Relaxed structures: Fm-3m RbF(100) on Fm-3m Rb2Se(110)

6 cells of RbF(100) on 2 of Rb2Se(110), with [011] along [001]; the film is strained by +1.1% and −4.7% in the plane and +0.9% along its normal. The learned potential PET-MAD placed the film on the substrate, for up to three pairs of terminations. DFT then relaxed up to 6 Å on each side of the interface, with the rest of the substrate held and the rest of the film rigid, and the same atoms of each slab alone.

The interface (42 F, 70 Rb and 14 Se atoms), relaxed in r2SCAN+rVV10:
126
Lattice="0 7.9927 0 -11.3034 0 0 0 0 50.4" pbc="T T F"
Rb -8.485 1.882 6.705
Rb -2.833 1.882 6.705
Rb -8.483 6.105 6.704
Rb -2.832 6.105 6.704
Se -5.664 7.99 6.912
Se -0.012 7.99 6.912
Se -8.485 3.995 9.461
Se -2.834 3.995 9.461
Rb -5.654 2.016 9.61
Rb -0.003 2.016 9.61
Rb -5.657 5.972 9.615
Rb -0.005 5.972 9.615
Se -5.652 0 12.39
Se 0 0 12.39
Rb -8.477 1.998 12.39
Rb -2.826 1.998 12.39
Rb -8.477 5.994 12.39
Rb -2.826 5.994 12.39
Rb -5.652 1.998 15.216
Rb 0 1.998 15.216
Se -8.477 3.996 15.216
Se -2.826 3.996 15.216
Rb -5.652 5.994 15.216
Rb 0 5.994 15.216
Se -5.652 0 18.042
Se 0 0 18.042
Rb -8.477 1.998 18.042
Rb -2.826 1.998 18.042
Rb -8.477 5.994 18.042
Rb -2.826 5.994 18.042
Rb -11.299 2.078 20.734
Rb -11.297 5.942 20.741
Rb -5.643 2.016 20.881
Se -2.832 4.022 20.945
Rb -5.645 6.007 20.891
Se -8.459 4.022 20.953
Se -11.295 0.023 23.32
Se -5.63 0.027 23.63
Rb -8.556 1.975 23.693
Rb -2.722 1.982 23.696
Rb -8.55 6.149 23.738
Rb -2.724 6.142 23.738
F -9.291 2.4 26.451
F -1.937 2.399 26.457
Rb -11.262 4.355 26.54
Rb -11.269 0.339 26.592
F -9.289 6.278 26.595
F -1.939 6.276 26.603
Rb -7.369 0.316 26.729
Rb -3.854 0.317 26.731
Rb -7.416 4.334 26.879
Rb -3.803 4.333 26.893
F -5.61 2.378 27.021
F -5.61 6.272 27.113
F -11.259 4.35 29.409
F -11.255 0.369 29.524
Rb -1.831 2.349 29.505
Rb -9.382 2.354 29.5
Rb -9.38 6.363 29.498
Rb -1.83 6.365 29.502
F -7.524 0.37 29.584
F -3.692 0.368 29.585
F -7.524 4.352 29.623
F -3.687 4.351 29.628
Rb -5.609 2.346 29.679
Rb -5.609 6.37 29.718
Rb -11.245 0.367 32.397
Rb -7.477 0.367 32.397
Rb -3.71 0.367 32.397
F -9.361 2.365 32.397
F -5.593 2.365 32.397
F -1.826 2.365 32.397
Rb -11.245 4.364 32.397
Rb -7.477 4.364 32.397
Rb -3.71 4.364 32.397
F -9.361 6.362 32.397
F -5.593 6.362 32.397
F -1.826 6.362 32.397
F -11.245 0.367 35.218
F -7.477 0.367 35.218
F -3.71 0.367 35.218
Rb -9.361 2.365 35.218
Rb -5.593 2.365 35.218
Rb -1.826 2.365 35.218
F -11.245 4.364 35.218
F -7.477 4.364 35.218
F -3.71 4.364 35.218
Rb -9.361 6.362 35.218
Rb -5.593 6.362 35.218
Rb -1.826 6.362 35.218
Rb -11.245 0.367 38.038
Rb -7.477 0.367 38.038
Rb -3.71 0.367 38.038
F -9.361 2.365 38.038
F -5.593 2.365 38.038
F -1.826 2.365 38.038
Rb -11.245 4.364 38.038
Rb -7.477 4.364 38.038
Rb -3.71 4.364 38.038
F -9.361 6.362 38.038
F -5.593 6.362 38.038
F -1.826 6.362 38.038
F -11.24 0.373 40.887
F -7.473 0.373 40.887
F -3.705 0.373 40.887
Rb -9.353 2.372 40.853
Rb -5.585 2.372 40.853
Rb -1.817 2.372 40.853
F -11.24 4.369 40.887
F -7.473 4.369 40.887
F -3.705 4.369 40.887
Rb -9.353 6.369 40.853
Rb -5.585 6.369 40.853
Rb -1.817 6.369 40.853
F -9.362 2.365 43.623
F -5.594 2.365 43.623
F -1.826 2.365 43.623
F -9.362 6.361 43.623
F -5.594 6.361 43.623
F -1.826 6.361 43.623
Rb -11.245 0.367 43.684
Rb -7.478 0.367 43.684
Rb -3.71 0.367 43.684
Rb -11.245 4.364 43.684
Rb -7.478 4.364 43.684
Rb -3.71 4.364 43.684

The strained slab of Fm-3m RbF(100) alone (42 F and 42 Rb atoms), relaxed in r2SCAN+rVV10:
84
Lattice="0 7.9927 0 -11.3034 0 0 0 0 30.24" pbc="T T F"
Rb -11.237 0.392 6.652
Rb -7.469 0.392 6.652
Rb -3.701 0.392 6.652
F -9.353 2.39 6.714
F -5.585 2.39 6.714
F -1.817 2.39 6.714
Rb -11.237 4.388 6.652
Rb -7.469 4.388 6.652
Rb -3.701 4.388 6.652
F -9.353 6.386 6.714
F -5.585 6.386 6.714
F -1.817 6.386 6.714
F -11.237 0.393 9.456
F -7.469 0.393 9.456
F -3.701 0.393 9.456
Rb -9.353 2.39 9.487
Rb -5.585 2.39 9.487
Rb -1.817 2.39 9.487
F -11.237 4.389 9.456
F -7.469 4.389 9.456
F -3.701 4.389 9.456
Rb -9.353 6.386 9.487
Rb -5.585 6.386 9.487
Rb -1.817 6.386 9.487
Rb -11.236 0.391 12.301
Rb -7.468 0.391 12.301
Rb -3.7 0.391 12.301
F -9.352 2.389 12.301
F -5.584 2.389 12.301
F -1.817 2.389 12.301
Rb -11.236 4.388 12.301
Rb -7.468 4.388 12.301
Rb -3.7 4.388 12.301
F -9.352 6.386 12.301
F -5.584 6.386 12.301
F -1.817 6.386 12.301
F -11.236 0.391 15.121
F -7.468 0.391 15.121
F -3.7 0.391 15.121
Rb -9.352 2.389 15.121
Rb -5.584 2.389 15.121
Rb -1.817 2.389 15.121
F -11.236 4.388 15.121
F -7.468 4.388 15.121
F -3.7 4.388 15.121
Rb -9.352 6.386 15.121
Rb -5.584 6.386 15.121
Rb -1.817 6.386 15.121
Rb -11.236 0.391 17.941
Rb -7.468 0.391 17.941
Rb -3.7 0.391 17.941
F -9.352 2.389 17.941
F -5.584 2.389 17.941
F -1.817 2.389 17.941
Rb -11.236 4.388 17.941
Rb -7.468 4.388 17.941
Rb -3.7 4.388 17.941
F -9.352 6.386 17.941
F -5.584 6.386 17.941
F -1.817 6.386 17.941
F -11.231 0.397 20.79
F -7.463 0.397 20.79
F -3.696 0.397 20.79
Rb -9.344 2.396 20.757
Rb -5.576 2.396 20.757
Rb -1.808 2.396 20.757
F -11.231 4.393 20.79
F -7.463 4.393 20.79
F -3.696 4.393 20.79
Rb -9.344 6.393 20.757
Rb -5.576 6.393 20.757
Rb -1.808 6.393 20.757
F -9.353 2.388 23.527
F -5.585 2.388 23.527
F -1.817 2.388 23.527
F -9.353 6.385 23.527
F -5.585 6.385 23.527
F -1.817 6.385 23.527
Rb -11.236 0.391 23.588
Rb -7.468 0.391 23.588
Rb -3.701 0.391 23.588
Rb -11.236 4.388 23.588
Rb -7.468 4.388 23.588
Rb -3.701 4.388 23.588
